Relaxed structures from a DFT study of SiMe3(OMe) adsorbed on β-Si3N4(0001) with 6.0 NH2 and 6.0 NH per nm²

They can include metastable forms and reference structures, such as a clean host or a free molecule. Learned potentials proposed many of the starting structures, and made any amorphous part.

A slab (C4H57N69OSi46), relaxed in r2SCAN+rVV10 with the first 60 atoms held:
177
Lattice="13.1581 0 0 -6.5791 11.3953 0 0 0 30" pbc="T T F"
H 10.907 0.976 5
H 6.859 1.361 5
H 1.971 1.461 5
H 4.328 4.775 5
H 0.28 5.159 5
H 8.55 5.26 5
H -2.251 8.573 5
H 6.859 8.957 5
H 1.971 9.058 5
H 4.546 1.866 5.36
H -0.657 2.727 5.36
H 9.268 3.005 5.359
H -2.033 5.664 5.36
H 5.922 6.525 5.36
H 2.689 6.803 5.359
H 4.546 9.463 5.36
H -0.657 10.323 5.36
H -3.89 10.602 5.359
N 8.772 0 6.197
Si 10.487 0.212 6.197
Si 7.731 1.379 6.197
Si 1.52 2.207 6.197
N -0.203 2.392 6.197
N 4.609 2.426 6.197
N 8.752 2.779 6.197
N 2.193 3.798 6.197
Si 3.908 4.011 6.197
Si 1.152 5.177 6.197
Si 8.099 6.006 6.197
N -1.97 6.225 6.197
N 6.376 6.191 6.197
N 2.173 6.577 6.197
N -4.386 7.597 6.197
Si -2.672 7.809 6.197
Si 7.731 8.975 6.197
Si 1.52 9.804 6.197
N -0.203 9.989 6.197
N 4.609 10.023 6.197
N -4.406 10.375 6.197
N 4.386 0 7.649
N 10.985 1.02 7.649
N 1.97 1.372 7.649
N 6.782 1.406 7.649
Si 5.059 1.591 7.649
Si -1.152 2.42 7.649
Si 9.251 3.586 7.649
N -2.193 3.799 7.649
N 4.406 4.818 7.649
N 0.203 5.205 7.649
N 8.549 5.171 7.649
Si -1.52 5.389 7.649
Si 5.427 6.218 7.649
Si 2.672 7.384 7.649
N 4.386 7.597 7.649
N -2.173 8.617 7.649
N 1.97 8.969 7.649
N 6.782 9.003 7.649
Si 5.059 9.188 7.649
Si -1.152 10.017 7.649
Si -3.908 11.183 7.649
N 8.772 -0.001 9.132
Si 10.494 0.2 9.103
Si 7.738 1.39 9.102
Si 1.506 2.208 9.102
N -0.22 2.392 9.096
N 4.617 2.413 9.095
N 8.76 2.792 9.095
N 2.192 3.798 9.128
Si 3.913 3.999 9.102
Si 1.159 5.188 9.101
Si 8.085 6.006 9.102
N -1.963 6.211 9.094
N 6.36 6.19 9.095
N 2.181 6.59 9.094
N -4.386 7.597 9.132
Si -2.665 7.798 9.102
Si 7.738 8.987 9.102
Si 1.505 9.804 9.101
N -0.22 9.989 9.096
N 4.618 10.01 9.095
N -4.399 10.389 9.095
N 10.991 1.002 10.558
N 1.951 1.376 10.555
N 6.795 1.419 10.556
Si 5.075 1.588 10.556
Si -1.161 2.408 10.559
Si 9.247 3.602 10.556
N -2.193 3.797 10.65
N 4.411 4.8 10.556
N 0.213 5.219 10.553
N 8.532 5.175 10.557
Si -1.506 5.385 10.555
Si 5.416 6.204 10.557
Si 2.669 7.399 10.555
N 4.387 7.596 10.65
N -2.168 8.599 10.558
N 1.952 8.972 10.556
N 6.794 9.015 10.557
Si 5.075 9.183 10.557
Si -1.164 10.006 10.557
Si -3.914 11.199 10.558
N 4.385 0.001 10.651
N -0.155 2.416 11.943
N 4.571 2.456 11.939
N 8.753 2.726 11.939
N -2.022 6.248 11.937
N 6.42 6.21 11.94
N 2.179 6.52 11.937
N -0.158 10.02 11.939
N 4.561 10.049 11.939
N -4.409 10.321 11.939
Si 10.477 0.227 12.02
Si 7.723 1.365 12.019
Si 1.541 2.211 12.019
Si 3.899 4.026 12.022
Si 1.143 5.159 12.014
Si 8.115 6.005 12.02
Si -2.683 7.823 12.02
Si 7.721 8.958 12.021
Si 1.537 9.809 12.015
N 8.772 0.002 12.185
N 2.194 3.799 12.17
N 8.77 7.596 12.186
H 4.155 1.821 12.62
H 9.509 2.682 12.621
H -0.489 3.095 12.627
H -2.443 5.615 12.617
H 2.953 6.444 12.598
H 6.075 6.877 12.629
H 4.144 9.417 12.621
H -3.655 10.282 12.624
H -0.495 10.701 12.618
N 10.917 1.127 13.429
N 6.723 1.294 13.429
N 2.118 1.385 13.421
N 4.31 4.922 13.435
N 0.151 5.1 13.428
N 8.678 5.175 13.429
N -2.238 8.722 13.429
N 6.718 8.886 13.429
N 2.098 8.963 13.416
H -0.535 5.838 13.515
H 1.803 8 13.498
H 1.807 0.442 13.6
H 11.898 1.334 13.558
H 6.058 2.043 13.564
H 8.36 4.225 13.564
H 5.28 5.12 13.627
H -1.257 8.932 13.551
H 6.053 9.634 13.563
H 10.492 0.795 14.284
H 7.225 1.087 14.282
H 2.181 1.939 14.261
H 3.786 4.684 14.268
H 0.711 5.022 14.268
H 8.609 5.712 14.282
H -2.653 8.384 14.287
H 7.215 8.674 14.283
H 1.986 9.464 14.287
H 3.653 7.236 14.969
H 0.504 7.398 15.338
H 0.932 3.139 15.58
O 2.123 4.768 15.955
C 3.703 7.102 16.051
H 4.612 6.537 16.274
C 1.265 3.739 16.43
C 0.638 7.197 16.404
H 3.809 8.092 16.505
Si 2.208 6.24 16.732
H -0.244 6.651 16.749
H 0.371 4.14 16.921
H 0.65 8.158 16.927
H 1.794 3.095 17.139
C 2.387 5.952 18.57
H 3.269 5.346 18.79
H 1.518 5.444 18.993
H 2.498 6.902 19.099

A slab (C4H57N69OSi46), relaxed in r2SCAN+rVV10 with the first 60 atoms held:
177
Lattice="13.1581 0 0 -6.5791 11.3953 0 0 0 30" pbc="T T F"
H 10.907 0.976 5
H 6.859 1.361 5
H 1.971 1.461 5
H 4.328 4.775 5
H 0.28 5.159 5
H 8.55 5.26 5
H -2.251 8.573 5
H 6.859 8.957 5
H 1.971 9.058 5
H 4.546 1.866 5.36
H -0.657 2.727 5.36
H 9.268 3.005 5.359
H -2.033 5.664 5.36
H 5.922 6.525 5.36
H 2.689 6.803 5.359
H 4.546 9.463 5.36
H -0.657 10.323 5.36
H -3.89 10.602 5.359
N 8.772 0 6.197
Si 10.487 0.212 6.197
Si 7.731 1.379 6.197
Si 1.52 2.207 6.197
N -0.203 2.392 6.197
N 4.609 2.426 6.197
N 8.752 2.779 6.197
N 2.193 3.798 6.197
Si 3.908 4.011 6.197
Si 1.152 5.177 6.197
Si 8.099 6.006 6.197
N -1.97 6.225 6.197
N 6.376 6.191 6.197
N 2.173 6.577 6.197
N -4.386 7.597 6.197
Si -2.672 7.809 6.197
Si 7.731 8.975 6.197
Si 1.52 9.804 6.197
N -0.203 9.989 6.197
N 4.609 10.023 6.197
N -4.406 10.375 6.197
N 4.386 0 7.649
N 10.985 1.02 7.649
N 1.97 1.372 7.649
N 6.782 1.406 7.649
Si 5.059 1.591 7.649
Si -1.152 2.42 7.649
Si 9.251 3.586 7.649
N -2.193 3.799 7.649
N 4.406 4.818 7.649
N 0.203 5.205 7.649
N 8.549 5.171 7.649
Si -1.52 5.389 7.649
Si 5.427 6.218 7.649
Si 2.672 7.384 7.649
N 4.386 7.597 7.649
N -2.173 8.617 7.649
N 1.97 8.969 7.649
N 6.782 9.003 7.649
Si 5.059 9.188 7.649
Si -1.152 10.017 7.649
Si -3.908 11.183 7.649
N 8.771 0 9.131
Si 10.492 0.201 9.101
Si 7.737 1.39 9.102
Si 1.506 2.207 9.102
N -0.219 2.392 9.095
N 4.617 2.412 9.096
N 8.759 2.792 9.095
N 2.193 3.798 9.13
Si 3.914 3.998 9.102
Si 1.159 5.189 9.101
Si 8.085 6.006 9.102
N -1.963 6.211 9.095
N 6.36 6.19 9.095
N 2.181 6.591 9.095
N -4.386 7.597 9.132
Si -2.665 7.797 9.102
Si 7.738 8.987 9.101
Si 1.506 9.805 9.102
N -0.219 9.988 9.095
N 4.617 10.01 9.095
N -4.398 10.388 9.094
N 10.989 1.004 10.554
N 1.953 1.375 10.556
N 6.793 1.421 10.557
Si 5.073 1.587 10.559
Si -1.163 2.409 10.557
Si 9.246 3.601 10.556
N -2.194 3.799 10.649
N 4.41 4.801 10.557
N 0.215 5.22 10.555
N 8.532 5.174 10.556
Si -1.504 5.385 10.556
Si 5.416 6.206 10.557
Si 2.668 7.401 10.557
N -2.167 8.598 10.558
N 1.954 8.975 10.556
N 6.796 9.016 10.556
Si 5.076 9.185 10.557
Si -1.162 10.004 10.558
Si -3.912 11.197 10.556
N 4.387 7.597 10.651
N -2.193 11.393 10.65
N -0.158 2.419 11.936
N 4.557 2.451 11.941
N 8.752 2.726 11.939
N -2.013 6.25 11.94
N 6.422 6.215 11.939
N 2.173 6.527 11.939
N -0.156 10.014 11.94
N 4.566 10.053 11.939
N -4.4 10.314 11.938
Si 10.478 0.23 12.017
Si 7.723 1.363 12.019
Si 1.537 2.211 12.019
Si 3.894 4.025 12.019
Si 1.144 5.163 12.016
Si 8.117 6.004 12.019
Si -2.68 7.821 12.021
Si 7.725 8.954 12.016
Si 1.54 9.807 12.019
N 8.773 0.002 12.181
N 2.19 3.803 12.174
N 8.773 7.593 12.186
H 4.133 1.825 12.626
H 9.511 2.679 12.618
H -0.508 3.075 12.633
H -2.424 5.617 12.625
H 2.93 6.477 12.62
H 6.081 6.892 12.62
H 4.142 9.42 12.618
H -3.636 10.258 12.612
H -0.495 10.694 12.62
N 10.909 1.13 13.428
N 6.722 1.291 13.426
N 2.094 1.374 13.425
N 4.332 4.926 13.429
N 0.15 5.1 13.434
N 8.677 5.171 13.43
N -2.245 8.726 13.427
N 6.717 8.881 13.419
N 2.107 8.98 13.428
H 1.808 0.404 13.457
H 11.888 1.292 13.621
H 6.044 2.027 13.56
H 8.357 4.222 13.559
H 5.313 5.126 13.561
H -0.496 5.865 13.572
H 1.801 8.027 13.566
H -1.268 8.939 13.567
H 6.05 9.627 13.552
H 10.431 0.817 14.262
H 7.211 1.073 14.283
H 1.801 1.835 14.28
H 3.908 4.58 14.28
H 0.671 4.901 14.277
H 8.598 5.708 14.283
H -2.689 8.424 14.282
H 7.193 8.642 14.277
H 2.052 9.517 14.282
H -1.162 3.439 15.082
H -5.188 10.588 15.295
H 4.921 10.441 15.544
O -0.136 1.819 15.802
C -1.093 2.852 15.999
H 11.07 2.449 16.222
C -5.121 10.956 16.321
H 2.353 0.182 16.391
C 4.986 10.827 16.565
Si -0.074 0.497 16.8
H -0.79 3.507 16.823
H 4.065 11.377 16.776
H -4.982 10.092 16.977
H 5.01 9.97 17.242
C 0.009 1.066 18.577
H 0.872 1.715 18.744
H -0.887 1.621 18.866
H 0.097 0.215 19.257

A slab (C4H57N69OSi46), relaxed in r2SCAN+rVV10 with the first 60 atoms held:
177
Lattice="13.1581 0 0 -6.5791 11.3953 0 0 0 30" pbc="T T F"
H 10.907 0.976 5
H 6.859 1.361 5
H 1.971 1.461 5
H 4.328 4.775 5
H 0.28 5.159 5
H 8.55 5.26 5
H -2.251 8.573 5
H 6.859 8.957 5
H 1.971 9.058 5
H 4.546 1.866 5.36
H -0.657 2.727 5.36
H 9.268 3.005 5.359
H -2.033 5.664 5.36
H 5.922 6.525 5.36
H 2.689 6.803 5.359
H 4.546 9.463 5.36
H -0.657 10.323 5.36
H -3.89 10.602 5.359
N 8.772 0 6.197
Si 10.487 0.212 6.197
Si 7.731 1.379 6.197
Si 1.52 2.207 6.197
N -0.203 2.392 6.197
N 4.609 2.426 6.197
N 8.752 2.779 6.197
N 2.193 3.798 6.197
Si 3.908 4.011 6.197
Si 1.152 5.177 6.197
Si 8.099 6.006 6.197
N -1.97 6.225 6.197
N 6.376 6.191 6.197
N 2.173 6.577 6.197
N -4.386 7.597 6.197
Si -2.672 7.809 6.197
Si 7.731 8.975 6.197
Si 1.52 9.804 6.197
N -0.203 9.989 6.197
N 4.609 10.023 6.197
N -4.406 10.375 6.197
N 4.386 0 7.649
N 10.985 1.02 7.649
N 1.97 1.372 7.649
N 6.782 1.406 7.649
Si 5.059 1.591 7.649
Si -1.152 2.42 7.649
Si 9.251 3.586 7.649
N -2.193 3.799 7.649
N 4.406 4.818 7.649
N 0.203 5.205 7.649
N 8.549 5.171 7.649
Si -1.52 5.389 7.649
Si 5.427 6.218 7.649
Si 2.672 7.384 7.649
N 4.386 7.597 7.649
N -2.173 8.617 7.649
N 1.97 8.969 7.649
N 6.782 9.003 7.649
Si 5.059 9.188 7.649
Si -1.152 10.017 7.649
Si -3.908 11.183 7.649
N 8.772 0 9.132
Si 10.493 0.2 9.102
Si 7.737 1.391 9.102
Si 1.506 2.208 9.1
N -0.219 2.392 9.094
N 4.617 2.413 9.095
N 8.76 2.792 9.095
N 2.193 3.799 9.128
Si 3.914 3.999 9.102
Si 1.159 5.189 9.102
Si 8.085 6.006 9.102
N -1.962 6.212 9.096
N 6.36 6.191 9.095
N 2.18 6.591 9.095
N -4.386 7.597 9.132
Si -2.665 7.797 9.102
Si 7.738 8.986 9.102
Si 1.506 9.805 9.102
N -0.219 9.989 9.095
N 4.617 10.01 9.095
N -4.398 10.387 9.094
N 4.386 0 10.649
N 10.99 1.003 10.556
N 1.953 1.374 10.55
N 6.795 1.42 10.558
Si 5.074 1.588 10.558
Si -1.163 2.41 10.556
Si 9.246 3.602 10.557
N -2.193 3.8 10.65
N 4.412 4.801 10.555
N 0.215 5.218 10.556
N 8.532 5.175 10.557
Si -1.503 5.387 10.558
Si 5.416 6.206 10.557
Si 2.666 7.4 10.557
N -2.168 8.599 10.558
N 1.952 8.974 10.557
N 6.795 9.015 10.557
Si 5.075 9.183 10.557
Si -1.164 10.005 10.557
Si -3.912 11.198 10.554
N 4.386 7.596 10.65
N -0.157 2.421 11.937
N 4.563 2.453 11.941
N 8.754 2.724 11.939
N 6.422 6.215 11.94
N -2.009 6.253 11.943
N 2.17 6.527 11.94
N -0.159 10.017 11.94
N 4.561 10.048 11.939
N -4.403 10.319 11.936
Si 10.474 0.226 12.016
Si 7.723 1.363 12.02
Si 1.54 2.209 12.011
Si 3.895 4.027 12.018
Si 1.145 5.16 12.019
Si 8.117 6.006 12.021
Si -2.68 7.823 12.021
Si 7.725 8.959 12.019
Si 1.536 9.805 12.02
N 8.771 0 12.185
N 2.193 3.798 12.166
N -4.385 7.596 12.185
H 4.137 1.824 12.621
H 9.509 2.683 12.622
H -0.488 3.111 12.611
H -2.417 5.62 12.63
H 2.928 6.478 12.621
H 6.078 6.885 12.627
H 4.141 9.415 12.619
H -3.648 10.279 12.62
H -0.498 10.694 12.622
N 10.924 1.128 13.424
N 6.721 1.297 13.429
N 2.094 1.38 13.422
N 4.32 4.931 13.427
N 0.163 5.075 13.442
N 8.677 5.174 13.43
N -2.243 8.727 13.431
N 6.725 8.895 13.43
N 2.098 8.975 13.429
H 1.768 0.429 13.527
H 11.907 1.333 13.53
H 6.054 2.046 13.553
H 8.356 4.225 13.562
H 5.298 5.122 13.591
H -0.483 5.833 13.612
H 1.789 8.022 13.56
H -1.263 8.93 13.564
H 6.056 9.64 13.555
H 10.521 0.779 14.283
H 7.221 1.101 14.285
H 1.923 1.924 14.261
H 3.853 4.623 14.269
H 0.684 4.83 14.275
H 8.601 5.711 14.283
H -2.673 8.398 14.284
H 7.225 8.696 14.285
H 2.023 9.509 14.283
H -0.626 3.124 15.194
H 4.206 2.59 15.541
H 2.608 0.039 15.844
H -0.266 1.481 15.759
C -0.137 2.547 15.98
O 1.24 2.902 16.006
C 3.971 2.861 16.574
H 4 3.95 16.659
C 2.282 0.326 16.846
H -0.622 2.77 16.936
H -5.289 11.297 17.019
Si 2.311 2.181 17.056
H 4.761 2.457 17.211
H -3.617 11.252 17.562
C 1.859 2.628 18.811
H 1.823 3.711 18.946
H 0.885 2.222 19.093
H 2.592 2.228 19.515

A slab (C4H57N69OSi46), relaxed in r2SCAN+rVV10 with the first 60 atoms held:
177
Lattice="13.1581 0 0 -6.5791 11.3953 0 0 0 30" pbc="T T F"
H 10.907 0.976 5
H 6.859 1.361 5
H 1.971 1.461 5
H 4.328 4.775 5
H 0.28 5.159 5
H 8.55 5.26 5
H -2.251 8.573 5
H 6.859 8.957 5
H 1.971 9.058 5
H 4.546 1.866 5.36
H -0.657 2.727 5.36
H 9.268 3.005 5.359
H -2.033 5.664 5.36
H 5.922 6.525 5.36
H 2.689 6.803 5.359
H 4.546 9.463 5.36
H -0.657 10.323 5.36
H -3.89 10.602 5.359
N 8.772 0 6.197
Si 10.487 0.212 6.197
Si 7.731 1.379 6.197
Si 1.52 2.207 6.197
N -0.203 2.392 6.197
N 4.609 2.426 6.197
N 8.752 2.779 6.197
N 2.193 3.798 6.197
Si 3.908 4.011 6.197
Si 1.152 5.177 6.197
Si 8.099 6.006 6.197
N -1.97 6.225 6.197
N 6.376 6.191 6.197
N 2.173 6.577 6.197
N -4.386 7.597 6.197
Si -2.672 7.809 6.197
Si 7.731 8.975 6.197
Si 1.52 9.804 6.197
N -0.203 9.989 6.197
N 4.609 10.023 6.197
N -4.406 10.375 6.197
N 4.386 0 7.649
N 10.985 1.02 7.649
N 1.97 1.372 7.649
N 6.782 1.406 7.649
Si 5.059 1.591 7.649
Si -1.152 2.42 7.649
Si 9.251 3.586 7.649
N -2.193 3.799 7.649
N 4.406 4.818 7.649
N 0.203 5.205 7.649
N 8.549 5.171 7.649
Si -1.52 5.389 7.649
Si 5.427 6.218 7.649
Si 2.672 7.384 7.649
N 4.386 7.597 7.649
N -2.173 8.617 7.649
N 1.97 8.969 7.649
N 6.782 9.003 7.649
Si 5.059 9.188 7.649
Si -1.152 10.017 7.649
Si -3.908 11.183 7.649
N 8.772 0.001 9.13
Si 10.493 0.2 9.103
Si 7.738 1.39 9.101
Si 1.505 2.208 9.103
N -0.22 2.392 9.095
N 4.617 2.413 9.095
N 8.759 2.793 9.095
N 2.193 3.799 9.132
Si 3.914 3.999 9.103
Si 1.159 5.189 9.102
Si 8.085 6.007 9.101
N -1.962 6.211 9.095
N 6.36 6.19 9.095
N 2.181 6.591 9.095
N -4.386 7.597 9.131
Si -2.665 7.797 9.102
Si 7.738 8.988 9.102
Si 1.506 9.805 9.101
N -0.219 9.988 9.095
N 4.617 10.01 9.094
N -4.398 10.39 9.095
N 4.387 -0.001 10.65
N 10.989 1 10.557
N 1.954 1.377 10.557
N 6.794 1.421 10.555
Si 5.075 1.587 10.557
Si -1.166 2.405 10.557
Si 9.244 3.602 10.557
N 4.412 4.801 10.557
N 0.216 5.22 10.556
N 8.53 5.175 10.556
Si -1.505 5.384 10.556
Si 5.416 6.208 10.556
Si 2.669 7.403 10.556
N 4.387 7.599 10.648
N -2.168 8.599 10.557
N 1.953 8.975 10.556
N 6.796 9.017 10.557
Si 5.076 9.187 10.557
Si -1.162 10.004 10.556
Si -3.911 11.199 10.557
N 10.964 3.798 10.651
N -0.154 2.425 11.934
N 4.562 2.451 11.94
N 8.747 2.729 11.943
N -2.019 6.249 11.938
N 6.42 6.221 11.939
N 2.178 6.525 11.937
N -0.156 10.012 11.938
N 4.567 10.054 11.938
N -4.403 10.323 11.94
Si 10.476 0.229 12.027
Si 7.721 1.362 12.018
Si 1.539 2.211 12.02
Si 3.9 4.026 12.02
Si 1.149 5.164 12.015
Si 8.115 6.01 12.016
Si -2.683 7.824 12.019
Si 7.723 8.963 12.02
Si 1.54 9.807 12.019
N 8.77 0.002 12.181
N 2.195 3.801 12.186
N -4.387 7.599 12.183
H 4.141 1.819 12.62
H 9.51 2.681 12.618
H -0.5 3.099 12.614
H -2.451 5.615 12.61
H 2.933 6.484 12.621
H 6.082 6.901 12.619
H 4.162 9.422 12.627
H -3.649 10.28 12.624
H -0.497 10.69 12.62
N 10.919 1.124 13.42
N 6.719 1.277 13.424
N 2.093 1.38 13.432
N 4.342 4.925 13.43
N 0.145 5.111 13.427
N 8.685 5.181 13.42
N -2.239 8.719 13.431
N 6.724 8.894 13.43
N 2.103 8.978 13.427
H -0.51 5.874 13.531
H 1.775 0.428 13.556
H 11.885 1.344 13.597
H 6.042 2.01 13.576
H 8.412 4.218 13.553
H 5.323 5.132 13.559
H 1.787 8.032 13.578
H -1.258 8.923 13.558
H 6.062 9.646 13.567
H 7.2 1.016 14.272
H 10.36 1.08 14.258
H 1.991 1.912 14.286
H 3.917 4.593 14.285
H 0.66 4.955 14.284
H 8.622 5.71 14.278
H -2.657 8.378 14.286
H 7.226 8.685 14.282
H 2.082 9.524 14.277
H -0.631 2.989 14.989
H -2.26 5.559 15.101
H 7.573 2.994 15.453
O 9.557 2.904 15.944
C -0.788 2.778 16.049
H -0.86 1.696 16.184
C -2.26 5.458 16.189
C 8.23 3.268 16.28
H 8.127 4.347 16.449
H 0.095 3.124 16.594
H -1.357 5.938 16.576
H -3.115 6.015 16.584
Si 10.851 3.652 16.665
H 7.898 2.745 17.184
C 10.694 3.5 18.521
H 10.662 2.453 18.832
H 9.787 3.986 18.89
H -1.617 3.971 19.025
